Relaxed structures from a DFT study of these cases:
- isopropoxodimethylaluminium adsorbed on a full inhibitor layer of acetic acid (bound by AcOH → C2H3O2* + ½ H2; 6.7 per nm²) on bare Cu(111)
- the reaction [C2H3O2]* + AlMe2(OiPr) → Me* + [C2H3O2]AlMe(OiPr)* (AlMe2(OiPr) = isopropoxodimethylaluminium) at a full inhibitor layer of acetic acid (bound by AcOH → C2H3O2* + ½ H2; 6.7 per nm²) on bare Cu(111)
- the reaction AlMe2(OiPr) → AlMe(OiPr)* + Me* (AlMe2(OiPr) = isopropoxodimethylaluminium) at a full inhibitor layer of acetic acid (bound by AcOH → C2H3O2* + ½ H2; 6.7 per nm²) on bare Cu(111)
- the reaction AlMe2(OiPr) → C5H12AlO* + H* (by C-H scission; AlMe2(OiPr) = isopropoxodimethylaluminium) at a full inhibitor layer of acetic acid (bound by AcOH → C2H3O2* + ½ H2; 6.7 per nm²) on bare Cu(111)
- isopropoxodimethylaluminium adsorbed on a full inhibitor layer of acetic acid (bound by AcOH → C2H3O2* + ½ H2; 6.7 per nm²), less one molecule per cell, on bare Cu(111)
- the reaction [C2H3O2]* + AlMe2(OiPr) → Me* + [C2H3O2]AlMe(OiPr)* (AlMe2(OiPr) = isopropoxodimethylaluminium) at a full inhibitor layer of acetic acid (bound by AcOH → C2H3O2* + ½ H2; 6.7 per nm²), less one molecule per cell, on bare Cu(111)
- the reaction AlMe2(OiPr) → AlMe(OiPr)* + Me* (AlMe2(OiPr) = isopropoxodimethylaluminium) at a full inhibitor layer of acetic acid (bound by AcOH → C2H3O2* + ½ H2; 6.7 per nm²), less one molecule per cell, on bare Cu(111)
- the reaction AlMe2(OiPr) → C5H12AlO* + H* (by C-H scission; AlMe2(OiPr) = isopropoxodimethylaluminium) at a full inhibitor layer of acetic acid (bound by AcOH → C2H3O2* + ½ H2; 6.7 per nm²), less one molecule per cell, on bare Cu(111)

They can include metastable forms and reference structures, such as a clean host or a free molecule. Learned potentials proposed many of the starting structures, and made any amorphous part.

A slab (AlC25Cu108H43O21), relaxed in r2SCAN+rVV10 with the first 54 atoms held:
198
Lattice="13.0813 0 0 -6.5407 11.3288 0 0 0 30" pbc="T T F"
Cu 2.907 0 6
Cu 7.267 0 6
Cu 11.628 0 6
Cu 0.727 1.259 6
Cu 5.087 1.259 6
Cu 9.448 1.259 6
Cu -1.454 2.518 6
Cu 2.907 2.518 6
Cu 7.267 2.518 6
Cu 0.727 3.776 6
Cu 5.087 3.776 6
Cu 9.448 3.776 6
Cu -1.454 5.035 6
Cu 2.907 5.035 6
Cu 7.267 5.035 6
Cu -3.634 6.294 6
Cu 0.727 6.294 6
Cu 5.087 6.294 6
Cu -1.454 7.553 6
Cu 2.907 7.553 6
Cu 7.267 7.553 6
Cu -3.634 8.811 6
Cu 0.727 8.811 6
Cu 5.087 8.811 6
Cu -5.814 10.07 6
Cu -1.453 10.07 6
Cu 2.907 10.07 6
Cu 1.454 0 8.056
Cu 5.814 0 8.056
Cu 10.174 0 8.056
Cu -0.727 1.259 8.056
Cu 3.634 1.259 8.056
Cu 7.994 1.259 8.056
Cu 1.454 2.518 8.056
Cu 5.814 2.518 8.056
Cu 10.174 2.518 8.056
Cu -0.727 3.776 8.056
Cu 3.634 3.776 8.056
Cu 7.994 3.776 8.056
Cu -2.907 5.035 8.056
Cu 1.454 5.035 8.056
Cu 5.814 5.035 8.056
Cu -0.727 6.294 8.056
Cu 3.634 6.294 8.056
Cu 7.994 6.294 8.056
Cu -2.907 7.553 8.056
Cu 1.454 7.553 8.056
Cu 5.814 7.553 8.056
Cu -5.087 8.811 8.056
Cu -0.727 8.811 8.056
Cu 3.634 8.811 8.056
Cu -2.907 10.07 8.056
Cu 1.454 10.07 8.056
Cu 5.814 10.07 8.056
Cu 6.524 6.3 10.047
Cu 0 10.044 10.044
Cu 4.347 0.008 10.108
Cu 8.718 0.002 10.076
Cu 6.509 1.233 10.096
Cu 8.731 2.494 10.08
Cu 10.902 3.732 10.136
Cu 6.519 3.763 10.066
Cu -0.001 4.999 10.135
Cu 4.339 5.006 10.128
Cu 8.733 5.014 10.095
Cu -2.189 6.266 10.104
Cu 2.143 6.255 10.144
Cu 4.332 7.536 10.1
Cu 8.72 7.536 10.081
Cu -2.179 8.794 10.059
Cu 2.151 8.782 10.078
Cu 6.525 8.811 10.096
Cu -4.38 10.066 10.113
Cu 4.375 10.061 10.102
Cu 10.892 1.234 10.152
Cu 2.166 1.264 10.156
Cu -0.001 2.481 10.172
Cu 4.352 2.5 10.183
Cu 2.184 3.765 10.153
Cu -0.009 7.524 10.15
Cu 6.536 11.319 10.189
Cu 7.245 2.494 12.027
Cu 7.249 5.04 12.009
Cu -1.419 10.07 12.029
Cu 2.888 10.063 12.028
Cu 9.383 3.738 12.134
Cu -1.509 4.997 12.103
Cu 5.084 6.298 12.075
Cu 9.389 6.264 12.137
Cu -1.498 7.548 12.125
Cu 2.841 7.582 12.093
Cu 7.284 7.56 12.06
Cu -3.596 8.814 12.069
Cu 5.045 8.785 12.123
Cu -3.576 11.296 12.123
Cu 0.718 11.294 12.066
Cu 9.371 1.212 12.182
Cu 2.951 2.515 12.214
Cu 11.61 2.463 12.192
Cu 0.744 3.739 12.158
Cu 5.129 3.741 12.199
Cu 2.932 5.076 12.216
Cu 0.651 6.293 12.225
Cu 0.681 8.859 12.166
Cu 7.271 9.99 12.198
Cu 5.042 11.281 12.217
Cu 0.769 1.167 12.281
Cu 5.134 1.228 12.282
O 6.325 6.026 13.695
O -2.504 8.242 13.823
O 8.798 3.619 14.012
O -1.603 5.119 14.01
O 2.674 7.666 14.027
O 8.824 1.377 14.122
O 11.588 2.29 14.124
O 0.919 3.725 14.078
O 5.706 3.935 14.142
O 9.082 6.606 14.099
O 5.157 8.599 14.063
O 7.303 9.23 14.097
C 0.387 9.573 14.128
H 1.051 10.446 14.15
O -3.482 11.071 14.051
O 11.472 0.052 14.183
O 1.071 0.758 14.241
O 2.935 2.756 14.168
O 3.268 5.517 14.155
O 0.217 6.411 14.181
O 5.707 0.991 14.278
H 0.807 8.582 14.325
H -0.678 9.74 14.295
C 6.12 5.052 14.509
C 8.772 2.526 14.647
C -3.294 7.53 14.553
C 2.09 0.193 14.721
C 11.575 1.185 14.729
C 1.927 3.297 14.698
C -0.738 5.742 14.676
C 2.977 6.63 14.674
C 6.213 8.907 14.662
C 5.733 1.048 15.517
H 4.585 2.845 15.695
C 6.451 5.335 15.938
H 7.54 5.398 16.003
C -3.352 7.897 15.997
H -3.899 8.839 16.049
H 3.205 10.112 16.001
C 8.655 2.628 16.141
C 2.173 0.026 16.215
C 11.715 1.235 16.226
C 1.864 3.466 16.192
C -0.881 5.683 16.168
H 6.049 6.307 16.215
C 2.978 6.749 16.169
C 6.156 8.922 16.165
Al 0.633 9.948 16.184
O 6.399 0.226 16.256
C 4.991 2.065 16.323
H 7.645 2.955 16.385
H 1.721 4.522 16.406
H -1.931 5.568 16.431
H 3.441 7.69 16.45
H -2.349 8.088 16.384
H -0.34 0.949 16.462
H 9.344 3.393 16.499
H -0.358 4.792 16.517
H 1.938 6.798 16.507
H 5.347 8.293 16.524
H 5.923 9.945 16.467
H -5.151 10.672 16.539
H -3.4 10.951 16.505
H 8.84 1.672 16.619
H 11.538 2.242 16.596
H 0.985 2.938 16.564
H 6.074 4.564 16.603
H 3.479 5.906 16.641
H -0.462 6.571 16.637
H -3.872 7.139 16.58
H 7.101 8.621 16.61
H 11.044 0.523 16.702
H 1.999 0.976 16.715
H 2.756 3.116 16.696
H 4.192 1.536 16.843
C 2.475 10.12 16.817
H 5.651 2.451 17.1
O -0.358 8.858 17.106
H 2.587 11.066 17.357
H 2.744 9.332 17.526
H -1.65 10.814 18.38
C -0.453 9.022 18.513
H -2.59 9.318 18.531
H -1.353 7.094 18.855
H 0.417 7.086 18.924
H 0.433 9.566 18.887
C -1.689 9.838 18.868
C -0.476 7.658 19.185
H -1.763 9.991 19.947
H -0.519 7.758 20.271

A slab (AlC25Cu108H43O21), relaxed in r2SCAN+rVV10 with the first 54 atoms held:
198
Lattice="13.0813 0 0 -6.5407 11.3288 0 0 0 30" pbc="T T F"
Cu 2.907 0 6
Cu 7.267 0 6
Cu 11.628 0 6
Cu 0.727 1.259 6
Cu 5.087 1.259 6
Cu 9.448 1.259 6
Cu -1.454 2.518 6
Cu 2.907 2.518 6
Cu 7.267 2.518 6
Cu 0.727 3.776 6
Cu 5.087 3.776 6
Cu 9.448 3.776 6
Cu -1.454 5.035 6
Cu 2.907 5.035 6
Cu 7.267 5.035 6
Cu -3.634 6.294 6
Cu 0.727 6.294 6
Cu 5.087 6.294 6
Cu -1.454 7.553 6
Cu 2.907 7.553 6
Cu 7.267 7.553 6
Cu -3.634 8.811 6
Cu 0.727 8.811 6
Cu 5.087 8.811 6
Cu -5.814 10.07 6
Cu -1.453 10.07 6
Cu 2.907 10.07 6
Cu 1.454 0 8.056
Cu 5.814 0 8.056
Cu 10.174 0 8.056
Cu -0.727 1.259 8.056
Cu 3.634 1.259 8.056
Cu 7.994 1.259 8.056
Cu 1.454 2.518 8.056
Cu 5.814 2.518 8.056
Cu 10.174 2.518 8.056
Cu -0.727 3.776 8.056
Cu 3.634 3.776 8.056
Cu 7.994 3.776 8.056
Cu -2.907 5.035 8.056
Cu 1.454 5.035 8.056
Cu 5.814 5.035 8.056
Cu -0.727 6.294 8.056
Cu 3.634 6.294 8.056
Cu 7.994 6.294 8.056
Cu -2.907 7.553 8.056
Cu 1.454 7.553 8.056
Cu 5.814 7.553 8.056
Cu -5.087 8.811 8.056
Cu -0.727 8.811 8.056
Cu 3.634 8.811 8.056
Cu -2.907 10.07 8.056
Cu 1.454 10.07 8.056
Cu 5.814 10.07 8.056
Cu 6.512 1.233 10.101
Cu 2.169 1.251 10.133
Cu 10.88 1.256 10.085
Cu 0.011 2.506 10.15
Cu 8.716 2.52 10.076
Cu 6.527 3.738 10.086
Cu 10.906 3.756 10.125
Cu 8.716 5.022 10.114
Cu -2.195 6.267 10.117
Cu 6.529 6.287 10.111
Cu 4.35 7.538 10.138
Cu 8.705 7.533 10.102
Cu -2.182 8.785 10.062
Cu 2.155 8.764 10.096
Cu 6.514 8.79 10.089
Cu 0 10.033 10.072
Cu -4.365 10.051 10.089
Cu 4.359 10.061 10.085
Cu -2.195 11.327 10.076
Cu 2.161 11.321 10.06
Cu 6.538 11.316 10.113
Cu 4.352 2.508 10.154
Cu 2.181 3.78 10.16
Cu 0.01 5.005 10.155
Cu 4.35 5.031 10.151
Cu 2.157 6.267 10.154
Cu -0.011 7.52 10.16
Cu -1.434 10.054 12.034
Cu 2.861 10.071 12.032
Cu 11.558 0.008 12.101
Cu 9.383 1.208 12.083
Cu 7.26 2.441 12.09
Cu 2.922 2.499 12.149
Cu 11.606 2.486 12.138
Cu 9.428 3.759 12.128
Cu -1.48 5.004 12.126
Cu 7.244 4.978 12.071
Cu -1.483 7.542 12.138
Cu 2.876 7.586 12.137
Cu 7.25 7.565 12.135
Cu -3.588 8.797 12.076
Cu 7.274 10.032 12.087
Cu 0.705 11.241 12.09
Cu -3.615 11.275 12.1
Cu 0.739 1.17 12.193
Cu 5.11 1.202 12.185
Cu 0.728 3.725 12.238
Cu 5.102 3.75 12.171
Cu 2.928 5.065 12.218
Cu 0.684 6.302 12.224
Cu 5.116 6.349 12.185
Cu 9.362 6.257 12.161
Cu 0.701 8.833 12.221
Cu 5.023 8.883 12.151
O 11.394 1.331 13.837
O 8.261 1.658 13.782
O 6.263 4.23 13.836
O -2.474 8.199 13.82
O 7.385 8.913 13.834
O -1.46 5.075 14.037
O -3.382 11 13.993
O 5.082 0.826 14.11
O 2.908 2.572 14.069
O 9.266 3.63 14.087
O 5.724 6.373 14.143
O 9.123 6.561 14.138
O 2.949 7.586 14.064
O 5.206 9.316 14.106
O 0.451 0.778 14.172
O 0.906 3.558 14.207
O 3.104 5.358 14.162
O 0.325 6.423 14.164
H 1.298 8.975 14.331
H 0.81 10.779 14.295
C 8.757 2.585 14.537
H -0.482 9.472 14.469
C 4.08 0.261 14.637
C 12.399 1.083 14.603
C 6.091 5.259 14.588
C -3.238 7.483 14.575
C 6.352 9.118 14.569
C 0.566 9.751 14.591
C 1.968 3.104 14.719
C -0.594 5.725 14.685
C 3.045 6.499 14.699
C 8.674 2.367 16.003
C 6.401 5.092 16.039
C -3.232 7.849 16.021
C 6.563 9.128 16.049
C 3.955 0.23 16.127
C 12.142 1.173 16.072
H 7.491 5.061 16.127
H -3.716 8.824 16.104
H 3.469 9.81 16.084
H 9.014 1.36 16.241
C 2.136 3.154 16.21
C -0.684 5.66 16.176
C 3.101 6.601 16.191
H 11.297 0.533 16.328
H -1.219 2.204 16.304
H 7.623 2.417 16.297
H 6.948 8.152 16.348
H 7.328 9.869 16.289
H 2.898 0.21 16.393
H 6.014 4.143 16.413
H -2.206 7.975 16.376
H 3.188 3.063 16.473
H 9.251 3.116 16.541
H -0.052 4.834 16.506
H -1.706 5.435 16.477
H 3.81 7.381 16.464
H -2.119 10.64 16.49
H -0.065 0.883 16.647
H 4.48 1.063 16.585
H 1.726 4.077 16.61
H 3.376 5.654 16.647
H 6.016 5.926 16.62
H -0.329 6.587 16.627
H 2.118 6.92 16.551
H -3.767 7.116 16.621
H 5.638 9.347 16.576
Al 0.938 9.885 16.61
H 1.595 2.319 16.657
C 2.879 9.973 16.993
O 6.74 0.073 17.196
O 0.088 8.559 17.384
H 3.173 10.938 17.419
H 3.181 9.211 17.719
O 6.064 2.057 17.917
C 6.655 1.001 18.105
C 0.031 8.503 18.797
H -0.324 6.376 18.944
H 1.389 6.824 18.914
H -2.097 8.192 18.905
H -1.62 9.896 18.901
H 0.762 9.208 19.231
H 8.28 0.215 19.291
C 0.405 7.112 19.29
C -1.357 8.906 19.278
C 7.319 0.712 19.433
H 6.683 0.032 20.005
H 7.44 1.632 19.999
H 0.431 7.079 20.381
H -1.414 8.919 20.369

A slab (AlC25Cu108H43O21), relaxed in r2SCAN+rVV10 with the first 54 atoms held:
198
Lattice="13.0813 0 0 -6.5407 11.3288 0 0 0 30" pbc="T T F"
Cu 2.907 0 6
Cu 7.267 0 6
Cu 11.628 0 6
Cu 0.727 1.259 6
Cu 5.087 1.259 6
Cu 9.448 1.259 6
Cu -1.454 2.518 6
Cu 2.907 2.518 6
Cu 7.267 2.518 6
Cu 0.727 3.776 6
Cu 5.087 3.776 6
Cu 9.448 3.776 6
Cu -1.454 5.035 6
Cu 2.907 5.035 6
Cu 7.267 5.035 6
Cu -3.634 6.294 6
Cu 0.727 6.294 6
Cu 5.087 6.294 6
Cu -1.454 7.553 6
Cu 2.907 7.553 6
Cu 7.267 7.553 6
Cu -3.634 8.811 6
Cu 0.727 8.811 6
Cu 5.087 8.811 6
Cu -5.814 10.07 6
Cu -1.453 10.07 6
Cu 2.907 10.07 6
Cu 1.454 0 8.056
Cu 5.814 0 8.056
Cu 10.174 0 8.056
Cu -0.727 1.259 8.056
Cu 3.634 1.259 8.056
Cu 7.994 1.259 8.056
Cu 1.454 2.518 8.056
Cu 5.814 2.518 8.056
Cu 10.174 2.518 8.056
Cu -0.727 3.776 8.056
Cu 3.634 3.776 8.056
Cu 7.994 3.776 8.056
Cu -2.907 5.035 8.056
Cu 1.454 5.035 8.056
Cu 5.814 5.035 8.056
Cu -0.727 6.294 8.056
Cu 3.634 6.294 8.056
Cu 7.994 6.294 8.056
Cu -2.907 7.553 8.056
Cu 1.454 7.553 8.056
Cu 5.814 7.553 8.056
Cu -5.087 8.811 8.056
Cu -0.727 8.811 8.056
Cu 3.634 8.811 8.056
Cu -2.907 10.07 8.056
Cu 1.454 10.07 8.056
Cu 5.814 10.07 8.056
Cu 2.176 8.822 10.047
Cu 2.172 11.322 10.038
Cu 6.52 1.232 10.085
Cu 10.898 1.238 10.108
Cu -0.012 2.473 10.147
Cu 8.724 2.508 10.092
Cu 2.164 3.752 10.132
Cu 6.525 3.752 10.093
Cu 10.896 3.765 10.131
Cu -0.016 5.011 10.142
Cu 4.347 4.986 10.073
Cu 8.727 5.04 10.092
Cu -2.181 6.285 10.114
Cu 2.171 6.259 10.096
Cu 6.525 6.272 10.075
Cu 0 7.514 10.114
Cu 8.702 7.549 10.094
Cu 4.348 7.557 10.064
Cu -2.189 8.782 10.146
Cu 6.539 8.799 10.129
Cu -0.017 10.041 10.098
Cu 4.373 10.072 10.113
Cu -2.211 11.299 10.115
Cu 2.173 1.255 10.173
Cu 4.328 2.506 10.154
Cu -4.379 10.052 10.169
Cu 6.545 11.309 10.181
Cu 5.039 6.283 12.011
Cu 2.883 7.605 12.021
Cu 5.104 1.231 12.115
Cu 9.378 1.234 12.107
Cu 7.238 2.473 12.103
Cu 11.548 2.502 12.141
Cu 0.694 3.72 12.125
Cu 9.362 3.759 12.129
Cu 2.942 5.005 12.122
Cu 7.25 5.001 12.078
Cu -3.64 6.308 12.102
Cu 7.187 7.454 12.116
Cu 0.738 8.786 12.078
Cu 5.031 8.796 12.119
Cu -1.42 10.067 12.135
Cu 2.894 10.137 12.067
Cu 0.739 11.319 12.093
Cu 11.623 0.011 12.198
Cu 0.747 1.204 12.246
Cu 5.147 3.724 12.195
Cu -1.507 5.024 12.165
Cu 0.778 6.21 12.189
Cu -1.385 7.525 12.171
Cu -3.649 8.765 12.166
Cu 7.234 9.971 12.246
Cu -3.614 11.287 12.185
Cu 2.943 2.527 12.264
O 1.869 8.395 13.742
C 2.133 11.27 13.733
O 4.06 5.897 13.755
O -3.784 7.568 13.875
O 0.695 3.734 14.046
O 8.689 4.302 13.992
O 11.134 2.444 14.052
O -1.735 5.22 14.096
O 7.195 6.864 14.121
O -1.085 7.361 14.118
O 4.9 8.781 14.073
O -1.259 9.965 14.072
H 2.789 10.49 14.134
H 1.134 11.055 14.127
O -3.66 11.226 14.14
O 11.48 0.242 14.174
H 8.979 0.885 14.19
O 0.956 1.035 14.221
O 2.842 3.103 14.206
O 5.46 4.211 14.165
O 1.364 6.276 14.186
O 6.963 9.648 14.214
C 4.809 5.21 14.536
C 1.713 7.411 14.55
C 8.283 7.27 14.589
C 11.303 1.371 14.695
C 1.737 3.484 14.696
C -1.356 6.267 14.679
C 5.867 9.279 14.715
C 1.924 0.447 14.756
O 7.558 2.585 14.811
O 5.718 0.643 14.897
C 8.27 3.643 14.957
C -1.174 10.738 15.028
C 4.859 5.679 15.955
H 4.729 6.757 15.969
C 1.964 7.739 15.989
Al 6.602 1.687 16.069
C 8.441 7.473 16.068
H 2.842 8.38 16.056
C 11.192 1.459 16.192
C 1.641 3.698 16.183
C -1.158 6.193 16.171
H -4.686 8.549 16.242
C 5.681 9.4 16.206
C 2.008 0.412 16.259
C 8.607 4.087 16.347
H 9.372 4.854 16.31
H -0.107 5.956 16.335
H 1.106 8.31 16.349
H -2.119 9.358 16.333
H 1.69 4.774 16.353
H 5.793 5.386 16.427
H -3.664 7.123 16.396
H 4.688 9.801 16.403
C -1.417 10.185 16.404
H 10.181 1.144 16.476
H 11.353 2.486 16.517
H 0.67 3.352 16.537
H 4.04 5.216 16.509
H 2.882 0.99 16.566
H 4.479 2.954 16.558
H -1.746 5.393 16.615
H 2.086 6.851 16.604
H 7.647 6.986 16.629
H -1.369 7.15 16.646
H 6.437 10.045 16.647
H -4.38 10.715 16.591
H 1.117 0.832 16.72
H 11.901 0.787 16.67
H 2.446 3.214 16.729
H 5.746 8.415 16.669
H 7.709 4.481 16.829
H -0.464 9.811 16.789
H 8.943 3.233 16.934
O 7.782 0.771 16.956
H -1.778 10.948 17.092
C 5.3 2.612 17.192
H 5.654 3.468 17.769
H 4.882 1.909 17.923
H 1.716 9.711 17.989
C 7.77 0.461 18.333
H 3.114 10.751 18.269
C 2.082 10.554 18.574
H 6.739 0.236 18.661
H 9.304 1.873 18.881
H 7.655 2.517 19.006
C 8.275 1.634 19.164
H 2.08 10.272 19.629
H 8.263 1.393 20.23

A slab (AlC25Cu108H43O21), relaxed in r2SCAN+rVV10 with the first 54 atoms held:
198
Lattice="13.0813 0 0 -6.5407 11.3288 0 0 0 30" pbc="T T F"
Cu 2.907 0 6
Cu 7.267 0 6
Cu 11.628 0 6
Cu 0.727 1.259 6
Cu 5.087 1.259 6
Cu 9.448 1.259 6
Cu -1.454 2.518 6
Cu 2.907 2.518 6
Cu 7.267 2.518 6
Cu 0.727 3.776 6
Cu 5.087 3.776 6
Cu 9.448 3.776 6
Cu -1.454 5.035 6
Cu 2.907 5.035 6
Cu 7.267 5.035 6
Cu -3.634 6.294 6
Cu 0.727 6.294 6
Cu 5.087 6.294 6
Cu -1.454 7.553 6
Cu 2.907 7.553 6
Cu 7.267 7.553 6
Cu -3.634 8.811 6
Cu 0.727 8.811 6
Cu 5.087 8.811 6
Cu -5.814 10.07 6
Cu -1.453 10.07 6
Cu 2.907 10.07 6
Cu 1.454 0 8.056
Cu 5.814 0 8.056
Cu 10.174 0 8.056
Cu -0.727 1.259 8.056
Cu 3.634 1.259 8.056
Cu 7.994 1.259 8.056
Cu 1.454 2.518 8.056
Cu 5.814 2.518 8.056
Cu 10.174 2.518 8.056
Cu -0.727 3.776 8.056
Cu 3.634 3.776 8.056
Cu 7.994 3.776 8.056
Cu -2.907 5.035 8.056
Cu 1.454 5.035 8.056
Cu 5.814 5.035 8.056
Cu -0.727 6.294 8.056
Cu 3.634 6.294 8.056
Cu 7.994 6.294 8.056
Cu -2.907 7.553 8.056
Cu 1.454 7.553 8.056
Cu 5.814 7.553 8.056
Cu -5.087 8.811 8.056
Cu -0.727 8.811 8.056
Cu 3.634 8.811 8.056
Cu -2.907 10.07 8.056
Cu 1.454 10.07 8.056
Cu 5.814 10.07 8.056
Cu 8.718 0 10.054
Cu 6.533 1.225 10.097
Cu 10.912 1.243 10.115
Cu 2.161 1.255 10.135
Cu 4.344 2.51 10.136
Cu 8.726 2.507 10.083
Cu 6.527 3.734 10.09
Cu 2.181 3.775 10.139
Cu 10.897 3.754 10.113
Cu 0.003 5.006 10.125
Cu 4.346 5.028 10.136
Cu 8.701 5.005 10.071
Cu -2.191 6.293 10.072
Cu 2.158 6.267 10.141
Cu 6.525 6.279 10.092
Cu 0.011 7.538 10.141
Cu 4.338 7.542 10.116
Cu 8.71 7.565 10.071
Cu -2.196 8.797 10.105
Cu 2.151 8.773 10.104
Cu 6.525 8.794 10.109
Cu -0.006 10.044 10.081
Cu -4.385 10.051 10.133
Cu 4.358 10.076 10.099
Cu -2.193 11.305 10.105
Cu 0.008 2.486 10.167
Cu 6.535 11.314 10.193
Cu 9.405 6.276 12.01
Cu 2.869 10.061 12.043
Cu 5.089 1.259 12.109
Cu 9.437 1.251 12.082
Cu 7.292 2.441 12.1
Cu 9.41 3.792 12.136
Cu -1.502 5.038 12.066
Cu 7.235 4.962 12.076
Cu 5.111 6.334 12.146
Cu -1.469 7.526 12.15
Cu 2.862 7.549 12.131
Cu 7.268 7.54 12.103
Cu 5.035 8.833 12.09
Cu -1.449 10.032 12.141
Cu -3.63 11.301 12.097
Cu 0.759 11.268 12.09
Cu 11.56 0.025 12.231
Cu 2.925 2.514 12.157
Cu 11.596 2.536 12.155
Cu 0.721 3.752 12.166
Cu 5.114 3.756 12.158
Cu 2.938 5.051 12.205
Cu 0.708 6.285 12.188
Cu -3.605 8.799 12.165
Cu 7.235 9.999 12.201
Cu 0.725 1.189 12.284
Cu 0.697 8.816 12.42
H -0.879 8.754 13.101
O 8.317 6.665 13.698
C 1.667 10.066 13.715
O 5.626 0.3 13.768
O -1.794 5.931 13.825
O 6.046 4.216 13.933
O 8.005 1.983 13.955
O 4.914 9.027 14.014
H 2.734 9.869 13.963
O -3.601 11.14 14.008
H 1.511 11.127 13.997
O 11.483 2.561 14.103
O 2.875 2.68 14.09
O 0.857 3.641 14.101
O 9.061 3.946 14.112
O 5.568 6.388 14.112
O 2.76 7.518 14.073
O -3.389 8.366 14.138
O 7.114 9.353 14.109
O 11.19 0.348 14.185
O 3.087 5.316 14.163
O 0.371 6.312 14.165
O 0.923 0.745 14.262
C -4.09 7.41 14.509
C 8.555 2.924 14.624
C 5.843 5.278 14.614
C -0.753 5.964 14.578
C 5.983 9.176 14.649
C 1.947 0.16 14.703
C 11.408 1.47 14.724
C 1.886 3.21 14.674
C 2.922 6.443 14.704
C 5.712 0.429 15.027
H 5.744 2.502 15.246
H 4.167 1.822 15.359
Al 1.024 9.608 15.594
C 5.197 1.657 15.67
O -0.296 10.881 15.762
H -0.969 4.391 15.894
C 8.87 7.046 15.949
C -0.932 5.48 15.975
H 9.097 5.984 16.05
C 8.588 2.738 16.113
C 5.963 5.156 16.105
C 5.898 9.151 16.146
H 3.332 10.623 16.064
C 11.633 1.512 16.212
C 1.912 3.279 16.176
C 2.89 6.538 16.196
H -4.157 10.125 16.249
C -4.464 11.168 16.169
H 8.985 1.749 16.338
H 7.832 7.187 16.251
H -0.407 1.228 16.361
H 6.983 4.869 16.355
H -1.874 5.832 16.385
O 0.235 8.286 16.433
H 7.57 2.754 16.504
H 1.431 4.192 16.513
H 5.299 4.365 16.455
H 1.857 6.758 16.476
H 3.477 7.398 16.516
H 5.268 8.32 16.458
H 5.4 10.065 16.471
H 2.875 0.444 16.602
H 1.345 2.436 16.573
H 11.484 2.513 16.606
H 2.931 3.224 16.555
H 9.188 3.508 16.595
H -0.108 5.799 16.6
H 5.715 6.092 16.597
H -3.554 7.649 16.567
H 6.877 9.089 16.609
H 1.156 0.004 16.72
H 11.005 0.796 16.737
H 3.236 5.63 16.677
C 2.523 10.272 16.707
H 5.308 1.609 16.752
H -2.063 9.212 17.237
H 2.207 11.102 17.35
H 2.935 9.504 17.368
C -0.069 8.628 17.78
H -1.942 7.577 17.925
C -1.573 8.602 17.998
H 0.273 9.653 18.004
H 0.342 6.663 18.591
H 1.728 7.765 18.627
C 0.647 7.7 18.753
H -1.835 8.989 18.987
H 0.406 7.965 19.786
